Relaxed structures: P41212 SiO2(101) on Fm-3m HfO2(111)

2 cells of SiO2(101) on 7 of HfO2(111), with [11-1] along [2-31]; the film is strained by −3.5% and −4.9% in the plane and −0.5% along its normal. The learned potential PET-MAD placed the film on the substrate, for up to three pairs of terminations. DFT then relaxed up to 6 Å on each side of the interface, with the rest of the substrate held and the rest of the film rigid, and the same atoms of each slab alone.

The interface (49 Hf, 178 O and 40 Si atoms), relaxed in r2SCAN+rVV10:
267
Lattice="-1.7812 9.2553 0 -7.1247 -6.1702 0 0 0 53.76" pbc="T T F"
O -7.123 -4.114 7.344
O -5.342 -1.029 7.344
O -1.779 -1.029 7.344
O -7.123 2.056 7.344
O -3.56 2.056 7.344
O -5.342 5.142 7.344
O -1.779 5.141 7.344
Hf -5.346 -3.091 8.143
Hf -7.128 -0.006 8.143
Hf -3.565 -0.006 8.143
Hf -5.346 3.079 8.143
Hf -1.784 3.079 8.143
Hf -3.565 6.164 8.143
Hf -1.784 9.249 8.143
O -7.124 -2.058 8.875
O -3.561 -2.058 8.875
O -5.343 1.027 8.875
O -1.78 1.027 8.875
O -7.124 4.112 8.875
O -3.561 4.112 8.875
O -1.78 7.197 8.875
O -5.343 -3.087 10.277
O -7.125 -0.002 10.277
O -3.562 -0.002 10.277
O -5.343 3.083 10.277
O -1.781 3.083 10.277
O -3.562 6.168 10.277
O -1.781 9.254 10.277
Hf -7.131 -2.059 11.019
Hf -3.568 -2.059 11.019
Hf -5.35 1.026 11.019
Hf -1.787 1.026 11.019
Hf -7.131 4.111 11.019
Hf -3.568 4.111 11.019
Hf -1.787 7.197 11.019
O -7.125 -4.115 11.746
O -5.344 -1.03 11.746
O -1.781 -1.03 11.746
O -7.125 2.055 11.746
O -3.563 2.055 11.746
O -5.344 5.14 11.746
O -1.782 5.14 11.746
O -7.125 -2.057 13.214
O -3.562 -2.057 13.214
O -5.343 1.028 13.214
O -1.781 1.028 13.214
O -7.125 4.114 13.214
O -3.562 4.114 13.214
O -1.781 7.199 13.214
Hf -7.125 -4.114 13.941
Hf -5.343 -1.028 13.941
Hf -1.781 -1.028 13.941
Hf -7.125 2.057 13.941
Hf -3.562 2.057 13.941
Hf -5.343 5.142 13.941
Hf -1.781 5.142 13.941
O -5.343 -3.085 14.668
O -7.125 0 14.668
O -3.562 0 14.668
O 0 0 14.668
O -5.343 3.085 14.668
O -1.781 3.085 14.668
O -3.562 6.17 14.668
O -7.125 -4.114 16.123
O -5.343 -1.028 16.123
O -1.781 -1.028 16.123
O -7.125 2.057 16.123
O -3.562 2.057 16.123
O -5.343 5.142 16.123
O -1.781 5.142 16.123
Hf -5.343 -3.085 16.85
Hf -7.125 0 16.85
Hf -3.562 0 16.85
Hf 0 0 16.85
Hf -5.343 3.085 16.85
Hf -1.781 3.085 16.85
Hf -3.562 6.17 16.85
O -7.125 -2.057 17.577
O -3.562 -2.057 17.577
O -5.343 1.028 17.577
O -1.781 1.028 17.577
O -7.125 4.114 17.577
O -3.562 4.114 17.577
O -1.781 7.199 17.577
O -5.343 -3.085 19.031
O -7.125 0 19.031
O -3.562 0 19.031
O 0 0 19.031
O -5.343 3.085 19.031
O -1.781 3.085 19.031
O -3.562 6.17 19.031
Hf -7.125 -2.057 19.758
Hf -3.562 -2.057 19.758
Hf -5.343 1.028 19.758
Hf -1.781 1.028 19.758
Hf -7.125 4.114 19.758
Hf -3.562 4.114 19.758
Hf -1.781 7.199 19.758
O -7.125 -4.114 20.486
O -5.343 -1.028 20.486
O -1.781 -1.028 20.486
O -7.125 2.057 20.486
O -3.562 2.057 20.486
O -5.343 5.142 20.486
O -1.781 5.142 20.486
O -7.15 -1.98 21.946
O -5.368 1.017 21.902
O -1.793 1.014 21.866
O -3.605 -2.105 21.954
O -7.038 4.115 21.98
O -3.529 4.197 22.04
O -1.811 7.133 21.975
Hf -7.136 -4.179 22.645
Hf -5.328 -0.991 22.615
Hf -1.782 -0.981 22.685
Hf -3.499 2.019 22.707
Hf -7.091 2.118 22.734
Hf -5.34 5.141 22.727
Hf -1.744 5.152 22.654
O -3.573 0.018 23.328
O -0.043 0.002 23.27
O -5.48 -3.091 23.427
O -1.678 2.911 23.428
O -7.084 0.121 23.484
O -5.204 2.955 23.45
O -3.689 6.342 23.609
O -1.8 5.011 24.685
O -5.285 -1.079 24.764
O -5.562 4.99 24.821
O -7.165 2.502 24.878
O -3.369 1.959 25.049
O -1.805 -0.604 25.054
O -7.037 -4.292 25.239
Hf -5.345 -2.979 25.504
Hf -7.163 -0.047 25.519
Hf -3.614 6.125 25.643
Hf -3.728 -0.055 25.651
Hf -5.196 3.036 25.651
Hf -1.72 3.196 25.662
Hf -1.774 9.129 25.768
O -1.792 7.009 26.03
O -5.578 1.046 26.095
O -3.557 -2.177 26.261
O -7.057 -1.921 26.264
O -3.529 4.218 26.3
O -6.186 3.946 27.24
O -3.601 0.426 27.525
O -1.589 2.422 27.475
O -1.804 8.888 27.719
O -5.272 -1.424 28.573
O -2.576 6.361 28.562
Si -6.109 4.395 28.807
Si -1.672 7.713 28.822
Si -4.163 -0.266 28.851
O -7.276 1.008 29.032
Si -1.664 2.82 29.026
O -5.647 -3.971 29.128
O -4.883 5.396 29.167
O -2.965 3.744 29.306
O -2.818 -0.932 29.442
O -7.584 -2.365 29.505
Si -5.986 -2.461 29.605
Si -3.323 5.296 29.57
O -6.033 3.157 29.841
O -4.817 0.804 29.89
O -1.702 1.494 29.953
Si -6.213 1.581 30.135
O -2.108 8.445 30.202
Si -1.754 -0.076 30.302
O -5.491 -2.044 31.094
O -2.938 5.716 31.096
O -6.767 1.356 31.642
O -2.333 -0.305 31.761
O -6.362 -3.921 32.607
Si -5.464 -2.589 32.619
O -3.681 3.787 32.61
Si -2.804 5.133 32.608
O -3.955 -2.947 33.043
O -1.283 4.766 33.043
Si -2.654 0.377 33.133
Si -7.107 1.92 33.133
O -3.998 1.257 33.188
O -8.451 2.8 33.188
O -1.469 1.361 33.611
O -5.922 2.904 33.611
Si -6.994 -4.95 33.665
Si -4.322 2.762 33.665
O -5.96 -1.538 33.756
O -3.288 6.175 33.756
Si -2.92 -2.43 34.167
Si -7.372 -0.888 34.167
O -2.794 -0.829 34.182
O -7.247 0.713 34.182
O -6.438 -4.604 35.142
O -3.767 3.109 35.142
O -3.35 -2.884 35.652
O -7.802 -1.342 35.652
Si -6.383 -5.229 36.626
O -4.602 1.148 36.609
Si -3.711 2.484 36.626
O -1.93 8.861 36.609
O -2.2 2.12 37.039
O -6.653 3.663 37.039
Si -3.571 -2.268 37.129
Si -8.024 -0.726 37.129
O -4.915 -1.389 37.184
O -2.243 6.324 37.184
O -2.386 -1.285 37.606
O -6.839 0.258 37.606
Si -5.238 0.117 37.661
Si -2.567 7.829 37.661
O -6.877 -4.184 37.752
O -4.205 3.529 37.752
Si -1.164 2.637 38.162
Si -5.617 4.179 38.162
O -1.039 4.238 38.178
O -5.492 5.78 38.178
O -4.683 0.463 39.137
O -2.011 8.176 39.137
O -1.594 2.183 39.648
O -6.047 3.725 39.648
O -5.518 -1.497 40.604
Si -4.627 -0.162 40.622
O -2.847 6.215 40.604
Si -1.956 7.551 40.622
O -3.116 -0.526 41.034
O -7.569 1.017 41.034
Si -1.815 2.799 41.124
Si -6.268 4.341 41.124
O -5.831 -4.035 41.179
O -3.159 3.678 41.179
O -7.755 -2.388 41.602
O -5.084 5.325 41.602
Si -6.155 -2.529 41.656
O -5.122 0.883 41.747
Si -3.483 5.184 41.656
O -2.45 8.596 41.747
Si -2.1 -0.013 42.213
Si -6.553 1.53 42.213
O -1.926 1.586 42.163
O -6.379 3.128 42.163
O -5.29 -2.236 42.97
O -2.619 5.476 42.97
O -2.626 -0.343 43.732
O -7.079 1.199 43.732
Si -4.752 -2.952 44.294
Si -2.08 4.761 44.294
O -7.643 -1.74 44.433
O -4.971 5.973 44.433
O -5.57 -4.346 44.477
O -2.898 3.366 44.477
Si -2.353 0.019 45.329
O -0.911 0.761 45.274
Si -6.806 1.562 45.329
O -5.364 2.304 45.274
O -5.089 -1.815 45.418
O -2.417 5.898 45.418
Si -6.577 -4.871 45.64
Si -3.906 2.841 45.64
Si -6.662 -1.649 45.73
Si -3.991 6.063 45.73
O -3.25 1.283 45.993
O -7.703 2.825 45.993
O -2.336 -1.512 46.099
O -6.789 0.03 46.099
O -6.882 -3.281 46.371
O -4.21 4.431 46.371

The strained slab of P41212 SiO2(101) alone (80 O and 40 Si atoms), relaxed in r2SCAN+rVV10:
120
Lattice="-1.7812 9.2553 0 -7.1247 -6.1702 0 0 0 32" pbc="T T F"
O -2.747 1.426 7.022
O -7.2 2.968 7.022
O -4.726 -1.23 7.306
O -2.055 6.484 7.306
O -7.169 -2.877 7.406
O -4.497 4.834 7.407
Si -3.585 0.002 7.678
Si -8.038 1.545 7.678
Si -1.531 2.481 7.769
Si -5.985 4.022 7.769
O -2.241 -0.843 7.979
O -6.694 0.699 7.979
O -5.004 -3.901 8.124
Si -5.688 -2.431 8.075
O -2.331 3.812 8.126
Si -3.017 5.282 8.076
O -1.07 1.451 8.934
O -5.524 2.993 8.935
O -4.295 0.687 8.975
O -1.623 8.4 8.974
Si -1.279 -0.154 9.104
Si -5.732 1.388 9.105
O -5.67 -1.976 9.668
O -3 5.737 9.669
O -2.149 -0.383 10.424
O -6.602 1.159 10.424
O -6.329 -3.927 11.224
Si -5.472 -2.566 11.192
O -3.657 3.786 11.223
Si -2.8 5.147 11.193
O -3.947 -2.942 11.652
Si -2.646 0.383 11.742
Si -7.099 1.925 11.742
O -1.276 4.771 11.652
O -3.99 1.262 11.797
O -8.443 2.805 11.797
O -1.462 1.366 12.22
O -5.915 2.909 12.22
Si -6.986 -4.945 12.274
Si -4.314 2.768 12.274
O -5.952 -1.533 12.365
O -3.281 6.18 12.365
Si -2.912 -2.425 12.776
Si -7.365 -0.882 12.776
O -2.786 -0.824 12.791
O -7.239 0.719 12.791
O -6.431 -4.598 13.751
O -3.759 3.114 13.751
O -3.342 -2.879 14.261
O -7.795 -1.336 14.261
Si -6.375 -5.223 15.235
O -4.594 1.154 15.218
Si -3.703 2.49 15.235
O -1.922 8.866 15.218
O -2.192 2.125 15.647
O -6.645 3.668 15.647
Si -3.563 -2.263 15.737
Si -8.016 -0.721 15.737
O -4.907 -1.383 15.793
O -2.235 6.329 15.793
O -2.378 -1.279 16.215
O -6.831 0.263 16.215
Si -5.231 0.122 16.269
Si -2.559 7.835 16.269
O -6.869 -4.178 16.36
O -4.197 3.534 16.36
Si -1.156 2.642 16.771
Si -5.609 4.185 16.771
O -1.031 4.243 16.787
O -5.484 5.786 16.787
O -4.676 0.469 17.746
O -2.004 8.181 17.746
O -1.587 2.188 18.256
O -6.04 3.731 18.256
O -5.511 -1.492 19.213
Si -4.62 -0.156 19.23
O -2.839 6.221 19.213
Si -1.948 7.556 19.23
O -3.109 -0.521 19.643
O -7.561 1.022 19.643
Si -1.808 2.804 19.733
Si -6.261 4.346 19.733
O -5.823 -4.029 19.788
O -3.151 3.684 19.788
O -7.747 -2.383 20.21
O -5.076 5.33 20.21
Si -6.147 -2.524 20.265
Si -3.475 5.189 20.265
O -5.114 0.888 20.356
O -2.442 8.601 20.356
Si -2.093 -0.007 20.821
Si -6.546 1.535 20.821
O -1.918 1.591 20.772
O -6.371 3.134 20.772
O -5.283 -2.231 21.578
O -2.611 5.482 21.578
O -2.618 -0.338 22.341
O -7.071 1.205 22.341
Si -4.744 -2.947 22.903
Si -2.072 4.766 22.903
O -7.635 -1.735 23.042
O -4.963 5.978 23.042
O -5.562 -4.341 23.085
O -2.89 3.372 23.085
Si -2.345 0.025 23.938
O -0.903 0.767 23.882
Si -6.798 1.567 23.938
O -5.356 2.309 23.882
O -5.081 -1.81 24.026
O -2.409 5.903 24.026
Si -6.57 -4.866 24.248
Si -3.898 2.847 24.248
Si -6.655 -1.644 24.339
Si -3.983 6.069 24.339
O -3.243 1.288 24.602
O -7.696 2.831 24.602
O -2.328 -1.507 24.708
O -6.781 0.036 24.708
O -6.875 -3.276 24.979
O -4.203 4.437 24.979
